Relaxed surfaces of SmPS4 (I41/acd)

Miller indices refer to the conventional cell with roughly a = 10.8 Å, c = 19.2 Å. A slab's termination, or an adsorbate's site, needn't be the most stable one. Unless it was free, the lattice is the bulk crystal's, which may come from another functional.

A (001) slab (16 P, 64 S and 16 Sm atoms), relaxed in r2SCAN:
96
Lattice="10.8638 0 0 0 10.8638 0 0 0 34.7497" pbc="T T F"
S 0.102 1.519 7.88
S 5.33 6.951 7.88
S 5.136 3.688 8.305
S 0.296 9.12 8.305
S 1.003 5.209 8.822
S 4.429 10.641 8.822
S 9.78 5.383 8.954
S 6.516 10.815 8.954
P 10.734 0.007 9.156
P 5.562 5.439 9.156
Sm 10.657 3.121 10.21
Sm 5.639 8.553 10.21
Sm 5.239 1.834 10.486
Sm 0.193 7.266 10.486
S 2.422 1.978 10.823
S 7.841 3.216 10.795
S 3.009 7.409 10.823
S 8.455 8.648 10.795
S 4.492 4.03 12.395
S 0.94 9.461 12.395
S 9.978 1.423 12.548
P 2.651 3.163 12.471
S 6.318 6.854 12.548
P 2.781 8.595 12.471
P 8.15 2.304 12.594
S 1.037 4.431 12.552
P 8.146 7.736 12.594
S 4.395 9.863 12.552
S 6.573 1.038 12.925
S 9.722 6.47 12.925
S 2.609 2.097 14.216
S 8.114 3.569 14.189
S 2.823 7.529 14.216
S 8.182 9.001 14.189
Sm 5.375 2.798 14.959
Sm 10.822 2.89 14.981
Sm 0.057 8.23 14.959
Sm 5.474 8.322 14.981
S 10.23 0.141 15.598
S 6.066 5.573 15.598
S 4.606 0.086 15.776
S 0.826 5.517 15.776
P 0.404 0.123 17.349
S 6.898 1.861 17.302
S 3.926 3.835 17.349
P 5.028 5.555 17.349
S 9.398 7.293 17.302
S 1.506 9.267 17.349
P 5.835 0.123 17.401
S 1.466 1.861 17.447
S 9.358 3.835 17.401
P 10.46 5.555 17.401
S 3.966 7.293 17.447
S 6.938 9.267 17.401
S 10.038 0.086 18.973
S 6.258 5.517 18.973
S 4.798 0.141 19.151
S 0.634 5.573 19.151
Sm 10.807 2.798 19.79
Sm 5.39 2.89 19.768
Sm 5.489 8.23 19.79
Sm 0.042 8.322 19.768
S 8.041 2.097 20.534
S 8.255 7.529 20.534
S 2.682 3.569 20.561
S 2.75 9.001 20.561
S 1.142 1.038 21.824
S 4.29 6.47 21.824
S 4.546 1.423 22.202
P 2.718 2.304 22.156
S 6.469 4.431 22.198
S 0.886 6.854 22.202
P 2.714 7.736 22.156
S 9.827 9.863 22.198
P 8.082 3.163 22.278
P 8.213 8.595 22.278
S 9.924 4.03 22.355
S 6.372 9.461 22.355
S 7.854 1.978 23.927
S 8.441 7.409 23.927
S 2.409 3.216 23.955
S 3.023 8.648 23.955
Sm 10.671 1.834 24.264
Sm 5.624 7.266 24.264
Sm 5.225 3.121 24.54
Sm 0.207 8.553 24.54
P 5.302 0.007 25.593
P 0.13 5.439 25.593
S 4.348 5.383 25.796
S 1.084 10.815 25.796
S 6.434 5.209 25.928
S 9.861 10.641 25.928
S 10.568 3.688 26.444
S 5.728 9.12 26.444
S 5.534 1.519 26.87
S 10.762 6.951 26.87

A (101) slab (16 P, 64 S and 16 Sm atoms), relaxed in r2SCAN:
96
Lattice="10.8638 0 0 -5.4319 11.0693 0 0 0 32.7221" pbc="T T F"
S 3.829 8.078 7.669
S 9.192 2.121 7.836
S 5.536 0.308 7.871
S 1.862 2.045 7.868
S -1.307 8.178 7.897
S 7.543 5.55 8.34
S 1.866 5.492 8.434
Sm 2.786 10.468 8.564
Sm -2.61 10.454 8.704
P 0.076 1.701 8.807
P -2.331 7.04 9.229
P 2.909 7.043 9.16
S 5.491 10.749 9.179
S 5.46 3.378 9.299
P 5.523 1.384 9.627
S -3.612 8.351 10.205
S 1.756 8.445 10.155
Sm 2.771 3.763 10.402
Sm 8.207 3.761 10.359
S 0.075 2.755 10.549
S 3.873 0.868 10.731
S 7.204 0.971 10.71
S 4.154 6.329 10.653
S -1.203 6.236 10.755
S 6.684 5.184 12.437
S 1.224 5.298 12.506
S -0.036 8.841 12.578
S 3.724 10.603 12.65
S -3.666 10.695 12.729
Sm -2.687 7.801 12.838
Sm 2.709 7.812 12.805
S 3.428 2.965 13.141
S 8.928 2.906 13.168
P 5.454 10.116 13.621
S 5.471 8.087 13.771
P 2.294 4.413 14.002
P 7.773 4.374 13.965
S 5.464 0.718 14.242
P 0 9.757 14.395
S -1.969 5.865 14.796
S 3.421 5.871 14.867
Sm 2.718 0.99 15.193
Sm 8.167 0.98 15.165
S 1.75 9.185 15.273
S -1.726 9.264 15.358
S 5.414 11.039 15.437
S 1.216 3.523 15.489
S 6.681 3.577 15.496
S -1.216 2.623 17.233
S 4.183 2.568 17.226
S 0.018 6.175 17.285
S -3.706 7.95 17.364
S 3.682 8.029 17.45
Sm 8.145 5.155 17.529
Sm 2.696 5.166 17.558
S 1.969 0.281 17.926
S 7.443 0.274 17.855
P 5.432 7.458 18.327
S 5.4 5.427 18.48
P 8.57 1.733 18.72
P 3.091 1.771 18.757
S -0.039 9.128 18.951
P -0.022 7.099 19.101
S 1.936 3.239 19.554
S 7.435 3.18 19.581
Sm -2.745 9.414 19.884
Sm 2.723 9.402 19.917
S -1.766 6.52 19.994
S 1.708 6.611 20.072
S 5.468 8.373 20.144
S 9.64 0.847 20.216
S 4.18 0.962 20.285
S 3.66 5.174 22.012
S 6.991 5.277 21.992
S -4.229 10.979 21.968
S 1.277 10.886 22.07
S -0.075 3.39 22.173
Sm 8.093 2.382 22.321
Sm 2.657 2.384 22.363
S -1.82 8.864 22.517
S 3.676 8.77 22.567
P 5.341 4.761 23.095
S 5.404 2.768 23.423
S -0.059 6.466 23.543
P -3.101 10.174 23.493
P 2.522 10.171 23.562
P -0.076 4.445 23.915
Sm -2.822 6.761 24.018
Sm 2.646 6.747 24.158
S 8.998 0.653 24.288
S 3.321 0.596 24.382
S -4.125 9.037 24.825
S 1.671 4.025 24.886
S -1.862 4.1 24.854
S 5.328 5.837 24.851
S 1.603 9.136 25.053

A (112) slab (16 P, 64 S and 16 Sm atoms), relaxed in r2SCAN with the first 40 atoms held:
96
Lattice="12.3302 0 0 0 15.3637 0 0 0 28.0338" pbc="T T F"
S 12.08 4.373 11.872
S 5.914 10.991 11.872
P 1.56 3.551 12.317
P 7.725 11.812 12.317
S 7.688 1.565 12.436
S 1.523 13.799 12.436
Sm 10.627 1.92 12.543
Sm 4.462 5.761 12.543
Sm 10.627 9.602 12.543
Sm 4.462 13.443 12.543
S 1.235 1.565 12.65
S 7.4 13.799 12.65
P 7.364 3.551 12.77
P 1.199 11.812 12.77
S 9.174 4.373 13.215
S 3.009 10.991 13.215
S 6.533 7.508 13.739
S 0.368 7.855 13.739
S 2.373 4.331 14.014
S 8.538 11.033 14.014
S 4.132 0.532 14.11
S 10.297 14.832 14.11
S 6.09 4.014 14.295
S 12.255 11.349 14.295
S 3.496 7.192 14.909
S 9.661 8.172 14.909
P 11.497 7.392 15.321
P 5.332 7.971 15.321
S 11.389 2.276 15.383
S 5.223 13.088 15.383
Sm 2.069 1.92 15.548
Sm 8.234 5.761 15.548
Sm 2.069 9.602 15.548
Sm 8.234 13.443 15.548
S 11.244 5.406 15.712
S 5.079 9.958 15.712
P 11.136 0.29 15.774
P 4.971 15.074 15.774
S 6.807 0.49 16.187
S 0.642 14.874 16.187
S 5.145 0.522 7.859
S 11.31 14.841 7.859
S 2.606 6.922 8.109
S 8.772 8.442 8.109
S 2.027 0.696 8.974
S 10.442 5.661 9.035
S 4.277 9.703 9.035
S 8.192 14.668 8.974
P 10.032 0.066 9.31
P 3.867 15.297 9.31
S 9.818 2.115 9.577
P 9.849 7.514 9.554
P 3.684 7.85 9.554
S 3.653 13.248 9.577
Sm 6.933 1.581 9.715
Sm 0.768 13.783 9.715
Sm 0.742 6.176 9.973
S 5.396 6.795 10.013
S 11.561 8.569 10.013
Sm 6.907 9.187 9.973
S 2.783 4.11 10.77
S 8.949 11.254 10.77
S 4.692 0.573 11.089
S 6.541 4.259 11.056
S 0.376 11.105 11.056
S 10.858 14.79 11.089
S 8.783 7.581 11.348
S 2.617 7.782 11.348
S 3.881 3.971 16.84
S 10.046 11.393 16.84
S 8.235 3.366 17.011
S 6.2 7.213 17.01
S 0.035 8.151 17.01
S 2.07 11.997 17.011
S 3.814 0.28 17.368
S 9.979 15.084 17.368
Sm 5.756 2.422 18.047
S 1.007 2.962 18.005
S 7.173 12.402 18.005
Sm 11.922 12.942 18.047
Sm 11.93 5.414 18.362
S 9.115 6.24 18.383
S 2.95 9.124 18.383
Sm 5.765 9.949 18.362
P 2.749 3.895 18.61
P 8.914 11.469 18.61
P 8.703 4.266 18.835
P 2.538 11.097 18.835
S 2.234 5.751 19.22
S 8.399 9.612 19.22
S 10.401 3.487 19.601
S 4.235 11.877 19.601
S 3.765 2.833 19.975
S 7.061 3.975 19.969
S 0.896 11.389 19.969
S 9.93 12.531 19.975

A (213) slab (24 P, 96 S and 24 Sm atoms), relaxed in r2SCAN with the first 62 atoms held:
144
Lattice="12.3302 0 0 4.7859 23.8161 0 0 0 28.6281" pbc="T T F"
S 2.753 6.524 11.819
S 5.172 18.48 11.798
Sm 6.855 1.1 11.891
Sm 9.248 13.008 11.891
S 9.865 1.403 12.14
S 8.918 7.553 12.087
S 13.96 11.495 12.191
S 10.009 4.514 12.612
S 10.7 18.238 12.561
S 15.742 22.181 12.664
Sm 13.02 4.817 12.86
Sm 15.413 16.725 12.86
S 9.577 23.21 12.933
S 7.158 11.253 12.954
S 10.876 10.876 13.146
P 12.511 18.921 13.199
P 9.757 6.338 13.491
S 11.319 14.397 13.489
S 2.833 2.81 13.632
P 3.592 6.898 13.637
S 5.154 14.733 13.577
P 5.985 18.806 13.637
S 5.428 6.04 13.84
Sm 6.855 8.534 13.83
S 3.844 8.919 13.76
Sm 9.248 20.442 13.83
S 6.309 20.813 13.816
S 7.795 17.899 13.861
S 6.551 3.046 13.983
S 12.186 20.759 14.023
S 11.593 6.988 14.087
S 8.281 13.796 14.541
S 7.688 0.025 14.605
S 13.324 17.738 14.645
Sm 10.627 0.342 14.799
S 12.08 2.885 14.767
Sm 13.02 12.25 14.799
S 14.447 14.744 14.788
S 6.021 23.787 14.812
S 3.7 11.865 14.868
P 1.56 1.978 14.991
P 3.953 13.886 14.991
S 4.711 17.974 14.996
S 2.39 6.051 15.052
S 8.555 6.387 15.139
P 10.118 14.446 15.137
P 7.364 1.863 15.429
S 8.998 9.908 15.483
S 12.716 9.531 15.674
S 15.083 21.39 15.695
Sm 4.462 4.059 15.768
Sm 6.855 15.967 15.768
S 9.865 16.269 16.016
S 8.918 22.419 15.964
S 9.174 2.546 16.067
S 5.914 9.289 16.437
S 10.957 13.231 16.541
S 10.009 19.381 16.488
Sm 10.627 7.776 16.737
Sm 13.02 19.684 16.737
S 2.373 2.304 16.83
S 4.792 14.26 16.809
S 5.131 3.204 7.855
S 7.299 15.25 7.931
S 1.794 4.16 8.08
S 13.513 16.683 8.277
S 10.793 3.589 8.398
S 2.891 13.783 8.489
P 12.509 4.153 9.29
S 6.669 5.806 9.372
P 14.604 15.441 9.448
P 6.144 3.852 9.463
P 8.423 15.777 9.535
S 9.028 17.7 9.494
Sm 3.157 2.272 9.6
Sm 5.484 14.043 9.588
S 5.072 0.025 9.697
S 7.482 11.847 9.741
S 10.131 14.636 9.684
S 16.133 23.119 9.66
S 7.876 2.785 9.788
Sm 9.308 5.211 10.066
S 11.27 11.989 10.149
S 3.979 16.372 10.145
S 12.136 5.958 10.214
Sm 11.657 16.932 10.278
S 12.982 22.758 10.722
S 0.682 2.861 10.845
S 12.604 8.984 10.764
S 5.981 8.906 10.897
S 8.433 20.877 10.893
S 4.452 11.776 10.985
S 6.879 23.772 10.976
P 6.307 10.911 11.122
Sm 5.489 21.391 11.122
P 8.73 22.892 11.104
S 5.002 3.462 11.178
Sm 2.989 9.353 11.209
S 13.556 15.06 11.209
P 14.834 23.349 11.214
S 7.381 15.27 11.271
P 12.119 10.809 11.51
S 13.73 18.764 11.557
S 6.145 2.02 17.071
P 7.755 9.975 17.118
S 12.494 5.514 17.357
S 6.318 5.724 17.419
Sm 4.555 11.431 17.419
P 9.826 21.251 17.414
P 13.568 9.872 17.506
S 14.873 17.322 17.45
P 15.931 21.708 17.524
Sm 6.841 23.209 17.506
S 3.093 9.008 17.643
S 13.894 11.878 17.731
S 5.452 20.828 17.652
S 16.228 23.723 17.735
S 6.862 17.923 17.783
S 7.271 11.8 17.864
S 11.679 21.843 17.906
Sm 8.218 3.852 18.35
S 7.739 14.826 18.414
S 3.565 4.412 18.483
S 8.604 8.795 18.479
Sm 10.567 15.573 18.562
S 11.998 17.999 18.84
S 9.744 6.148 18.944
S 12.393 8.937 18.887
S 14.803 20.759 18.931
Sm 2.06 6.741 19.04
Sm 4.388 18.512 19.028
S 8.527 21.481 18.969
S 10.847 3.084 19.134
P 11.451 5.007 19.093
P 5.271 5.343 19.18
P 13.731 16.932 19.165
S 13.206 14.977 19.257
P 7.366 16.631 19.338
S 4.653 7.001 20.14
S 9.081 17.195 20.23
S 6.362 4.101 20.351
S 5.75 16.624 20.548
S 12.576 5.534 20.698
S 14.744 17.58 20.773

A (101) slab with H added as an adsorbate (1 H, 8 P, 32 S and 8 Sm atoms), relaxed in r2SCAN with the first 24 atoms held:
49
Lattice="10.8638 0 0 -5.4319 11.0693 0 0 0 23.2563" pbc="T T F"
S 1.847 2.025 6.515
S 3.759 8.087 6.469
S 5.541 0.356 6.639
S 9.154 2.087 6.553
S -1.277 8.183 6.613
S 7.593 5.545 7.049
S 1.798 5.524 7.227
Sm -2.61 10.448 7.392
Sm 2.758 10.469 7.379
P 0.072 1.679 7.465
S 5.496 10.727 7.838
P -2.301 7.044 7.947
P 2.835 7.074 7.968
S 5.436 3.419 8.085
P 5.489 1.425 8.397
S -3.592 8.342 8.918
S 1.677 8.465 8.968
Sm 8.216 3.791 9.112
S 0.073 2.726 9.214
Sm 2.735 3.797 9.157
S 4.108 6.363 9.446
S 3.813 0.881 9.451
S 7.162 1.02 9.505
S -1.191 6.25 9.494
S 6.782 5.127 11.333
S 1.189 5.225 11.29
S -3.708 10.599 11.315
S 3.559 10.429 11.359
Sm 2.703 7.698 11.649
Sm -2.735 7.839 11.563
S -0.035 8.665 11.663
S 9.18 2.922 11.798
S 3.591 3.126 11.845
P 5.378 10.04 12.357
H -0.611 5.581 12.639
P 7.982 4.25 12.738
S 5.484 8.013 12.65
P 2.319 4.416 12.841
S 5.367 0.709 13.008
Sm 2.607 0.982 13.393
P -0.071 9.76 13.395
Sm 8.101 0.87 13.478
S -1.655 5.857 13.49
S 3.253 5.935 13.74
S 10.766 0.052 14.136
S 1.271 3.283 14.149
S 7.077 3.419 14.306
S -1.878 9.396 14.282
S 1.671 9.348 14.369

A (101) slab (24 P, 96 S and 24 Sm atoms), relaxed in r2SCAN with the first 54 atoms held:
144
Lattice="10.8638 0 0 -5.4319 11.0693 0 0 0 42.1879" pbc="T T F"
S 1.229 3.515 15.481
S 6.661 3.596 15.526
S 5.402 11.061 15.455
S 4.203 2.55 17.196
S -1.229 2.63 17.241
S 0.029 6.154 17.267
S -3.7 7.964 17.41
Sm 2.716 5.174 17.544
Sm 8.148 5.174 17.544
S 3.7 8.044 17.455
S 1.994 0.25 17.922
S 7.425 0.279 17.871
P 5.432 7.475 18.371
S 5.402 5.445 18.526
P 3.125 1.74 18.728
P 8.557 1.74 18.728
S -0.029 9.105 18.929
P 0 7.074 19.084
S 1.994 3.23 19.533
S 7.425 3.201 19.584
Sm -2.716 9.375 19.911
Sm 2.716 9.375 19.911
S -1.732 6.505 20
S 1.732 6.585 20.045
S 9.635 0.85 20.214
S 5.461 8.396 20.188
S 4.203 0.93 20.259
S 1.229 10.953 21.929
S -0.029 3.488 22
S -4.203 11.034 21.974
S 3.7 5.298 22.142
S 7.164 5.379 22.188
Sm 2.716 2.508 22.277
Sm 8.148 2.508 22.277
S -1.994 8.683 22.604
S 3.438 8.654 22.655
P 5.432 4.81 23.104
S 5.461 2.779 23.259
P -3.125 10.144 23.46
P 2.306 10.144 23.46
S 0.029 6.439 23.662
P 0 4.408 23.817
S 3.438 0.535 24.317
S 8.87 0.564 24.266
Sm -2.716 6.71 24.644
Sm 2.716 6.71 24.644
S 1.732 3.839 24.733
S -1.732 3.92 24.778
S 5.402 5.73 24.921
S -4.203 9.254 24.947
S 1.229 9.334 24.992
S 0.029 0.822 26.733
S -1.229 8.288 26.662
S 4.203 8.368 26.707
S 3.824 8.084 7.671
S 9.18 2.128 7.846
S 5.526 0.311 7.874
S 1.847 2.05 7.877
S -1.318 8.181 7.909
S 7.535 5.55 8.348
S 1.858 5.5 8.439
Sm 2.776 10.473 8.566
Sm -2.624 10.457 8.709
P 0.062 1.707 8.818
P -2.343 7.043 9.239
P 2.905 7.05 9.163
S 5.478 10.755 9.191
S 5.449 3.379 9.302
P 5.514 1.385 9.63
S -3.628 8.354 10.211
S 1.752 8.452 10.16
Sm 2.761 3.768 10.403
Sm 8.191 3.766 10.373
S 0.063 2.762 10.56
S 3.863 0.867 10.733
S 7.194 0.972 10.714
S 4.149 6.334 10.655
S -1.217 6.24 10.766
S 6.666 5.189 12.45
S 1.224 5.301 12.509
S -0.042 8.836 12.584
S 3.714 10.614 12.665
S -3.681 10.702 12.738
Sm -2.7 7.808 12.846
Sm 2.707 7.819 12.809
S 3.437 2.968 13.133
S 8.903 2.912 13.187
P 5.441 10.131 13.642
S 5.462 8.101 13.796
P 2.302 4.412 13.997
P 7.749 4.382 13.985
S 5.459 0.715 14.238
P -0.004 9.754 14.4
S -1.989 5.875 14.805
S 3.43 5.874 14.858
Sm 2.717 0.986 15.188
Sm 8.152 0.986 15.18
S 1.745 9.185 15.281
S -1.731 9.262 15.362
S 7.163 2.622 26.826
S 3.687 2.699 26.907
Sm -2.72 10.897 27.008
Sm 2.715 10.898 27
S 2.002 6.01 27.33
S 7.421 6.008 27.383
P 5.435 2.13 27.788
S 5.405 0.1 27.95
P -2.317 7.502 28.203
P 3.13 7.472 28.191
S -0.03 3.782 28.392
P -0.009 1.753 28.546
S -3.471 8.972 29.001
S 1.995 8.915 29.055
Sm 8.132 4.076 29.342
Sm 2.725 4.065 29.379
S 9.113 1.182 29.45
S 1.718 1.27 29.523
S 5.474 3.047 29.604
S 4.208 6.583 29.679
S -1.234 6.694 29.738
S 6.649 5.644 31.422
S 1.283 5.55 31.533
S -1.762 10.911 31.474
S 1.569 11.017 31.455
S 5.369 9.121 31.628
Sm -2.759 8.118 31.815
Sm 2.671 8.116 31.785
S 3.68 3.431 32.028
S 9.06 3.53 31.977
P -0.082 10.499 32.558
P 7.775 4.841 32.949
S -0.018 8.505 32.885
S -0.046 1.128 32.997
P 2.527 4.834 33.025
P 5.37 10.176 33.37
Sm 8.056 1.427 33.479
Sm 2.656 1.411 33.622
S 3.574 6.383 33.749
S -2.103 6.333 33.84
S 5.338 0.503 34.314
S 6.749 3.702 34.279
S -3.748 9.756 34.342
S 3.585 9.833 34.311
S 1.608 3.8 34.517
